Relaxed structures: Imm2 Cu2SnTe3(010) on R3m GeTe(11-20)

1 cell of Cu2SnTe3(010) on 1 of GeTe(11-20), with [100] along [1-10-1]; the film is strained by +1.7% and −2.9% in the plane and +0.7% along its normal. The learned potential PET-MAD placed the film on the substrate, for up to three pairs of terminations. DFT then relaxed up to 6 Å on each side of the interface, with the rest of the substrate held and the rest of the film rigid, and the same atoms of each slab alone.

The interface (4 Cu, 11 Ge, 2 Sn and 17 Te atoms), relaxed in r2SCAN+rVV10:
34
Lattice="4.3195 0 0 0.281 6.0019 0 0 0 48" pbc="T T F"
Te 4.105 2.761 6.778
Ge 4.02 0.068 7.047
Ge 2.08 2.937 8.659
Te 2.084 5.783 8.851
Te 4.142 2.795 11.045
Ge 4.233 0.078 11.124
Ge 2.281 2.988 13.108
Te 2.133 5.795 13.108
Te 4.152 2.794 15.197
Ge 4.582 5.989 15.197
Ge 2.281 2.988 17.285
Te 2.133 5.795 17.285
Te 4.152 2.794 19.373
Ge 4.582 5.989 19.373
Ge 2.281 2.988 21.462
Te 2.133 5.795 21.462
Ge 4.25 0.049 23.486
Te 4.134 2.806 23.565
Te 2.094 5.824 25.649
Ge 2.162 2.99 25.754
Ge 4.126 0.068 27.571
Te 4.144 2.778 27.739
Te 1.812 5.37 29.906
Cu 3.964 3.958 30.038
Sn 1.645 0.86 32.24
Te 3.832 2.717 32.252
Cu 3.955 4.028 34.465
Te 1.802 5.367 34.577
Te 3.817 2.366 36.403
Cu 1.651 1.021 36.518
Te 1.836 5.686 38.711
Sn 3.973 3.833 38.774
Cu 1.647 1.491 40.463
Te 3.803 2.553 41.197

The strained slab of Imm2 Cu2SnTe3(010) alone (4 Cu, 2 Sn and 6 Te atoms), relaxed in r2SCAN+rVV10:
12
Lattice="4.3195 0 0 0.281 6.0019 0 0 0 25.6" pbc="T T F"
Te 1.777 5.55 7.104
Cu 3.938 4.502 7.851
Sn 1.647 0.853 9.517
Te 3.832 2.713 9.606
Cu 3.951 4.05 11.793
Te 1.798 5.393 11.882
Te 3.803 2.383 13.724
Cu 1.637 1.038 13.838
Te 1.822 5.704 16.032
Sn 3.959 3.85 16.095
Cu 1.633 1.508 17.784
Te 3.788 2.57 18.517
